Relaxed structures: Pm-3m ScAl3(110) on Im-3m W(110)

4 cells of ScAl3(110) on 13 of W(110), with [1-1-1] along [3-3-1]; the film is strained by +2.2% and −4.7% in the plane and +1.3% along its normal. The learned potential PET-MAD placed the film on the substrate, for up to three pairs of terminations. DFT then relaxed up to 6 Å on each side of the interface, with the rest of the substrate held and the rest of the film rigid, and the same atoms of each slab alone.

The interface (48 Al, 16 Sc and 78 W atoms), relaxed in r2SCAN+rVV10:
142
Lattice="-6.3832 2.5792 0 -3.6475 -12.8959 0 0 0 38.4" pbc="T T F"
W -5.47 -11.604 7.545
W -9.118 -9.024 7.545
W -6.382 -9.024 7.545
W -3.647 -9.024 7.545
W -7.294 -6.445 7.545
W -4.559 -6.445 7.545
W -1.823 -6.445 7.545
W -5.47 -3.866 7.545
W -2.735 -3.866 7.545
W -6.382 -1.287 7.545
W -3.647 -1.287 7.545
W -0.911 -1.287 7.545
W -4.559 1.292 7.545
W -10.03 -10.315 9.697
W -7.294 -10.315 9.697
W -4.558 -10.315 9.697
W -8.206 -7.736 9.697
W -5.47 -7.736 9.697
W -2.734 -7.736 9.697
W -6.382 -5.157 9.697
W -3.646 -5.157 9.697
W -7.294 -2.578 9.697
W -4.558 -2.578 9.697
W -1.823 -2.578 9.697
W -5.47 0.001 9.697
W -2.734 0.001 9.697
W -5.471 -11.606 11.924
W -9.119 -9.027 11.924
W -6.383 -9.027 11.924
W -3.647 -9.027 11.924
W -7.295 -6.448 11.924
W -4.559 -6.448 11.924
W -1.824 -6.448 11.924
W -5.471 -3.869 11.924
W -2.736 -3.869 11.924
W -6.383 -1.29 11.924
W -3.648 -1.29 11.924
W -0.912 -1.29 11.924
W -4.559 1.29 11.924
W -7.294 -10.32 14.163
W -4.555 -10.324 14.167
W -8.203 -7.744 14.166
W -5.467 -7.748 14.159
W -2.732 -7.747 14.155
W -6.38 -5.163 14.151
W -3.652 -5.156 14.15
W -7.3 -2.572 14.155
W -4.565 -2.57 14.158
W -1.829 -2.574 14.165
W -5.478 0.006 14.167
W -2.738 0.002 14.163
W -0.001 -0.001 14.162
W -5.465 -11.602 16.397
W -9.102 -9.033 16.415
W -6.368 -9.039 16.411
W -3.636 -9.043 16.414
W -7.289 -6.466 16.4
W -4.56 -6.465 16.364
W -1.825 -6.45 16.357
W -5.473 -3.855 16.364
W -2.743 -3.854 16.397
W -6.396 -1.276 16.413
W -3.665 -1.279 16.411
W -0.93 -1.285 16.413
W -4.567 1.283 16.398
W -3.688 -5.232 18.527
W -6.345 -5.09 18.53
W -7.262 -10.336 18.599
W -5.428 -7.717 18.638
W -2.697 -7.742 18.582
W -7.337 -2.579 18.581
W -4.609 -2.603 18.632
W -1.852 -2.537 18.648
W -2.771 0.015 18.607
W -0.002 0 18.604
W -4.536 -10.343 18.666
W -8.184 -7.785 18.659
W -5.497 0.025 18.673
Al -6.964 -6.259 20.609
Al -3.085 -4.032 20.593
Al -6 -9.246 20.736
Al -3.247 -9.064 20.694
Al -6.799 -1.26 20.696
Al -4.037 -1.101 20.739
Al -8.625 -9.881 20.788
Al -1.841 -6.439 20.838
Al -1.398 -0.507 20.781
Sc -4.604 -6.894 21.821
Sc -5.45 -3.453 21.811
Al -3.191 1.264 21.91
Sc -4.131 -11.069 22.21
Sc -5.9 0.711 22.239
Al -7.704 -7.866 22.335
Al -2.329 -2.482 22.355
Al -6.526 -5.544 23.444
Al -3.514 -4.803 23.437
Al -2.994 -8.693 23.511
Al -7.044 -1.658 23.516
Al -5.796 -9.312 23.568
Al -4.238 -1.043 23.578
Al -8.617 -10.013 23.651
Al -1.416 -0.332 23.654
Al -4.688 -7.059 24.93
Al -5.351 -3.295 24.931
Al -4.009 -10.938 25.043
Sc -1.828 -6.464 24.967
Sc -3.194 1.273 25.023
Sc -7.554 -7.736 25.103
Sc -2.482 -2.614 25.109
Al -6.026 0.59 25.052
Al -8.597 -10.009 26.51
Al -5.772 -9.368 26.509
Al -2.898 -8.72 26.51
Al -6.455 -5.5 26.509
Al -3.582 -4.851 26.51
Al -7.139 -1.631 26.509
Al -4.265 -0.982 26.51
Al -1.44 -0.341 26.509
Sc -3.994 -10.977 27.901
Sc -4.678 -7.108 27.901
Sc -5.362 -3.24 27.901
Sc -6.046 0.629 27.901
Al -7.524 -7.752 27.987
Al -8.208 -3.883 27.987
Al -2.509 -2.593 27.987
Al -3.193 1.275 27.987
Al -8.619 -10.006 29.455
Al -5.747 -9.366 29.456
Al -2.92 -8.717 29.455
Al -6.431 -5.497 29.456
Al -3.604 -4.848 29.455
Al -7.115 -1.628 29.456
Al -4.288 -0.979 29.455
Al -1.416 -0.339 29.456
Al -3.989 -10.977 30.888
Sc -7.527 -7.751 30.914
Al -4.673 -7.108 30.888
Sc -1.828 -6.461 30.914
Al -5.357 -3.239 30.888
Sc -2.512 -2.592 30.914
Al -6.041 0.63 30.888
Sc -3.196 1.276 30.914

The strained slab of Pm-3m ScAl3(110) alone (48 Al and 16 Sc atoms), relaxed in r2SCAN+rVV10:
64
Lattice="-6.3832 2.5792 0 -3.6475 -12.8959 0 0 0 24" pbc="T T F"
Al -8.543 -10.014 6.896
Al -5.835 -9.378 6.896
Al -2.843 -8.724 6.896
Al -6.519 -5.508 6.896
Al -3.527 -4.856 6.896
Al -7.203 -1.64 6.896
Al -4.211 -0.987 6.896
Al -1.503 -0.35 6.896
Al -7.53 -7.762 8.181
Al -1.831 -6.472 8.182
Al -2.515 -2.604 8.181
Al -3.199 1.265 8.181
Sc -3.997 -10.985 8.338
Sc -4.681 -7.117 8.338
Sc -5.364 -3.248 8.337
Sc -6.048 0.62 8.338
Al -8.582 -10.017 9.745
Al -5.794 -9.376 9.745
Al -2.883 -8.727 9.745
Al -6.478 -5.507 9.745
Al -3.567 -4.858 9.745
Al -7.162 -1.638 9.745
Al -4.25 -0.989 9.745
Al -1.462 -0.349 9.745
Al -3.995 -10.986 11.212
Sc -7.529 -7.762 11.238
Al -4.679 -7.117 11.212
Sc -8.213 -3.893 11.239
Al -5.363 -3.248 11.212
Sc -2.514 -2.603 11.238
Al -6.047 0.62 11.212
Sc -3.198 1.265 11.238
Al -8.599 -10.017 12.703
Al -5.774 -9.376 12.702
Al -2.9 -8.727 12.703
Al -6.458 -5.507 12.702
Al -3.584 -4.859 12.703
Al -7.142 -1.639 12.702
Al -4.268 -0.99 12.703
Al -1.442 -0.349 12.702
Sc -3.997 -10.985 14.095
Sc -4.681 -7.116 14.095
Sc -5.364 -3.247 14.095
Sc -6.048 0.622 14.095
Al -7.527 -7.76 14.18
Al -8.21 -3.891 14.18
Al -2.511 -2.601 14.18
Al -3.195 1.268 14.18
Al -8.622 -10.014 15.648
Al -5.749 -9.373 15.649
Al -2.922 -8.724 15.648
Al -6.433 -5.505 15.649
Al -3.606 -4.856 15.648
Al -7.117 -1.636 15.649
Al -4.29 -0.987 15.648
Al -1.418 -0.346 15.649
Al -3.992 -10.984 17.081
Sc -7.53 -7.759 17.107
Al -4.676 -7.115 17.081
Sc -1.83 -6.469 17.107
Al -5.359 -3.247 17.081
Sc -2.514 -2.6 17.107
Al -6.043 0.622 17.081
Sc -3.198 1.268 17.107

The interface (48 Al, 16 Sc and 78 W atoms), relaxed in r2SCAN+rVV10:
142
Lattice="-6.3832 2.5792 0 -3.6475 -12.8959 0 0 0 38.4" pbc="T T F"
W -5.47 -11.604 7.437
W -9.118 -9.024 7.437
W -6.382 -9.024 7.437
W -3.647 -9.024 7.437
W -7.294 -6.445 7.437
W -4.559 -6.445 7.437
W -1.823 -6.445 7.437
W -5.47 -3.866 7.437
W -2.735 -3.866 7.437
W -6.382 -1.287 7.437
W -3.647 -1.287 7.437
W -0.911 -1.287 7.437
W -4.559 1.292 7.437
W -10.03 -10.315 9.588
W -7.294 -10.315 9.588
W -4.558 -10.315 9.588
W -8.206 -7.736 9.588
W -5.47 -7.736 9.588
W -2.734 -7.736 9.588
W -6.382 -5.157 9.588
W -3.646 -5.157 9.588
W -7.294 -2.578 9.588
W -4.558 -2.578 9.588
W -1.823 -2.578 9.588
W -5.47 0.001 9.588
W -2.734 0.001 9.588
W -5.471 -11.606 11.816
W -9.119 -9.027 11.816
W -6.383 -9.027 11.816
W -3.647 -9.027 11.816
W -7.295 -6.448 11.816
W -4.559 -6.448 11.816
W -1.824 -6.448 11.816
W -5.471 -3.869 11.816
W -2.736 -3.869 11.816
W -6.383 -1.29 11.816
W -3.648 -1.29 11.816
W -0.912 -1.29 11.816
W -4.559 1.29 11.816
W -6.371 -5.179 14.045
W -3.643 -5.17 14.036
W -7.295 -2.579 14.03
W -4.564 -2.568 14.036
W -1.837 -2.558 14.045
W -3.656 -12.886 14.068
W -7.298 -10.311 14.063
W -4.557 -10.322 14.063
W -5.46 -7.754 14.063
W -2.726 -7.759 14.054
W -8.199 -7.748 14.068
W -5.482 0.021 14.054
W -2.748 0.016 14.063
W -8.196 -3.905 16.235
W -5.455 -3.903 16.236
W -2.752 -3.835 16.236
W -6.395 -1.253 16.235
W -5.495 -11.601 16.304
W -9.119 -9.027 16.311
W -6.36 -9.032 16.305
W -3.611 -9.037 16.326
W -7.25 -6.483 16.338
W -4.526 -6.479 16.309
W -3.682 -1.259 16.309
W -0.957 -1.254 16.338
W -4.597 1.299 16.326
W -7.295 -2.579 18.239
W -3.56 -5.121 18.424
W -4.648 -2.617 18.424
W -7.352 -10.321 18.466
W -4.504 -10.312 18.466
W -6.253 -5.1 18.51
W -1.955 -2.637 18.51
W -8.139 -7.755 18.568
W -5.345 -7.772 18.648
W -2.577 -7.715 18.603
W -5.631 -0.022 18.602
W -2.863 0.035 18.648
W -0.07 0.018 18.569
Al -3.266 -9.406 20.698
Al -3.929 -6.274 20.707
Al -4.28 -1.464 20.707
Al -4.942 1.667 20.698
Sc -7.296 -2.58 20.784
Sc -5.928 -10.319 20.863
Sc -6.822 -6.45 20.877
Sc -1.387 -1.288 20.877
Al -5.487 -4.214 22.104
Al -2.725 -3.526 22.1
Al -4.088 -11.922 22.209
Al -7.769 -8.714 22.207
Al -8.439 -4.816 22.312
Al -6.154 -0.345 22.312
Al -4.998 -8.06 22.353
Al -3.211 0.321 22.354
Al -5.928 -10.318 23.745
Sc -3.119 -9.676 23.706
Al -6.664 -6.428 23.74
Sc -3.793 -5.771 23.683
Al -7.297 -2.58 23.662
Sc -4.417 -1.968 23.683
Al -1.545 -1.312 23.74
Sc -5.09 1.936 23.706
Al -5.552 -4.191 25.148
Al -2.658 -3.548 25.147
Al -4.159 -11.937 25.171
Al -7.698 -8.698 25.17
Al -4.867 -8.049 25.173
Al -8.404 -4.831 25.165
Al -6.189 -0.33 25.166
Al -3.343 0.309 25.173
Sc -5.93 -10.318 26.633
Al -3.077 -9.673 26.64
Sc -6.614 -6.449 26.633
Al -3.76 -5.804 26.64
Sc -7.298 -2.58 26.633
Al -4.444 -1.936 26.64
Sc -1.598 -1.291 26.633
Al -5.128 1.933 26.64
Al -4.187 -11.931 28.124
Al -7.67 -8.706 28.124
Al -4.87 -8.062 28.124
Al -8.354 -4.837 28.124
Al -5.554 -4.193 28.124
Al -2.655 -3.548 28.124
Al -6.238 -0.324 28.124
Al -3.338 0.321 28.124
Sc -3.081 -9.672 29.525
Sc -3.765 -5.803 29.525
Sc -4.449 -1.935 29.525
Sc -5.133 1.934 29.525
Al -5.928 -10.319 29.692
Al -6.612 -6.45 29.692
Al -7.296 -2.582 29.692
Al -1.596 -1.292 29.692
Al -4.246 -11.95 30.972
Al -7.62 -8.684 30.977
Al -4.93 -8.081 30.972
Al -8.304 -4.815 30.977
Al -5.614 -4.212 30.972
Al -2.604 -3.526 30.977
Al -6.298 -0.343 30.972
Al -3.288 0.343 30.977

The strained slab of Pm-3m ScAl3(110) alone (48 Al and 16 Sc atoms), relaxed in r2SCAN+rVV10:
64
Lattice="-6.3832 2.5792 0 -3.6475 -12.8959 0 0 0 24" pbc="T T F"
Sc -5.929 -10.317 6.921
Al -3.079 -9.672 6.947
Sc -6.613 -6.449 6.921
Al -3.763 -5.804 6.947
Sc -7.297 -2.58 6.921
Al -4.447 -1.935 6.947
Sc -1.597 -1.29 6.921
Al -5.13 1.934 6.947
Al -4.156 -11.923 8.358
Al -7.702 -8.712 8.358
Al -4.84 -8.054 8.358
Al -8.386 -4.843 8.358
Al -5.523 -4.185 8.358
Al -2.687 -3.554 8.358
Al -6.207 -0.316 8.358
Al -3.371 0.315 8.358
Al -5.929 -10.317 9.831
Al -6.613 -6.448 9.831
Al -7.297 -2.58 9.831
Al -1.598 -1.29 9.831
Sc -3.079 -9.673 9.893
Sc -3.763 -5.804 9.893
Sc -4.447 -1.935 9.893
Sc -5.131 1.933 9.893
Al -4.188 -11.935 11.281
Al -7.67 -8.701 11.28
Al -4.872 -8.066 11.281
Al -8.354 -4.832 11.28
Al -5.556 -4.197 11.281
Al -2.654 -3.543 11.28
Al -6.24 -0.328 11.281
Al -3.338 0.326 11.28
Sc -5.93 -10.318 12.763
Al -3.077 -9.674 12.77
Sc -6.614 -6.449 12.763
Al -3.761 -5.805 12.77
Sc -7.298 -2.581 12.763
Al -4.445 -1.936 12.77
Sc -1.599 -1.291 12.763
Al -5.129 1.933 12.77
Al -4.187 -11.931 14.254
Al -7.67 -8.706 14.254
Al -4.871 -8.062 14.254
Al -8.354 -4.838 14.254
Al -5.555 -4.194 14.254
Al -2.655 -3.548 14.254
Al -6.239 -0.325 14.254
Al -3.339 0.321 14.254
Sc -3.082 -9.673 15.656
Sc -3.766 -5.804 15.656
Sc -4.449 -1.935 15.656
Sc -5.133 1.934 15.656
Al -5.928 -10.32 15.822
Al -6.612 -6.451 15.822
Al -7.296 -2.582 15.822
Al -1.597 -1.292 15.822
Al -4.247 -11.95 17.102
Al -7.62 -8.684 17.107
Al -4.931 -8.081 17.102
Al -8.304 -4.815 17.107
Al -5.615 -4.212 17.102
Al -2.605 -3.526 17.107
Al -6.298 -0.344 17.102
Al -3.289 0.343 17.107
